Relaxed structures from a DFT study of a 5-layer stack of H-MoTe2 in AbA CaC AbA CaC AbA stacking; sites lettered from the bottom, anions in capitals

They can include metastable forms, forms that only their symmetry keeps from distorting, and reference structures, such as a clean host or a free molecule. Many lattices were held, and may come from another functional.

A free-standing sheet (5 Mo and 10 Te atoms), relaxed in r2SCAN+rVV10:
15
Lattice="3.0624 -1.7681 0 3.0624 1.7681 0 0 0 45" pbc="T T F"
Te 0 0 6.373
Mo 2.042 0 8.171
Te 0 0 9.97
Te 4.083 0 13.541
Mo 0 0 15.34
Te 4.083 0 17.139
Te 0 0 20.702
Mo 2.042 0 22.5
Te 0 0 24.298
Te 4.083 0 27.861
Mo 0 0 29.66
Te 4.083 0 31.459
Te 0 0 35.03
Mo 2.042 0 36.829
Te 0 0 38.627

A free-standing sheet (5 Mo and 10 Te atoms), relaxed in rev-vdW-DF2:
15
Lattice="3.0509 -1.7614 0 3.0509 1.7614 0 0 0 45" pbc="T T F"
Te 0 0 6.523
Mo 2.034 0 8.339
Te 0 0 10.156
Te 4.068 0 13.6
Mo 0 0 15.418
Te 4.068 0 17.236
Te 0 0 20.682
Mo 2.034 0 22.5
Te 0 0 24.318
Te 4.068 0 27.764
Mo 0 0 29.582
Te 4.068 0 31.4
Te 0 0 34.844
Mo 2.034 0 36.661
Te 0 0 38.477

A free-standing sheet (5 Mo and 10 Te atoms), relaxed in optB86b-vdW:
15
Lattice="3.047 -1.7592 0 3.047 1.7592 0 0 0 45" pbc="T T F"
Te 0 0 6.508
Mo 2.031 0 8.325
Te 0 0 10.143
Te 4.063 0 13.592
Mo 0 0 15.411
Te 4.063 0 17.23
Te 0 0 20.682
Mo 2.031 0 22.5
Te 0 0 24.318
Te 4.063 0 27.77
Mo 0 0 29.589
Te 4.063 0 31.408
Te 0 0 34.857
Mo 2.031 0 36.675
Te 0 0 38.492

A free-standing sheet (5 Mo and 10 Te atoms), relaxed in LDA:
15
Lattice="3.0005 -1.7324 0 3.0005 1.7324 0 0 0 45" pbc="T T F"
Te 0 0 6.809
Mo 2 0 8.61
Te 0 0 10.412
Te 4.001 0 13.747
Mo 0 0 15.551
Te 4.001 0 17.354
Te 0 0 20.697
Mo 2 0 22.5
Te 0 0 24.303
Te 4.001 0 27.646
Mo 0 0 29.449
Te 4.001 0 31.253
Te 0 0 34.588
Mo 2 0 36.39
Te 0 0 38.191
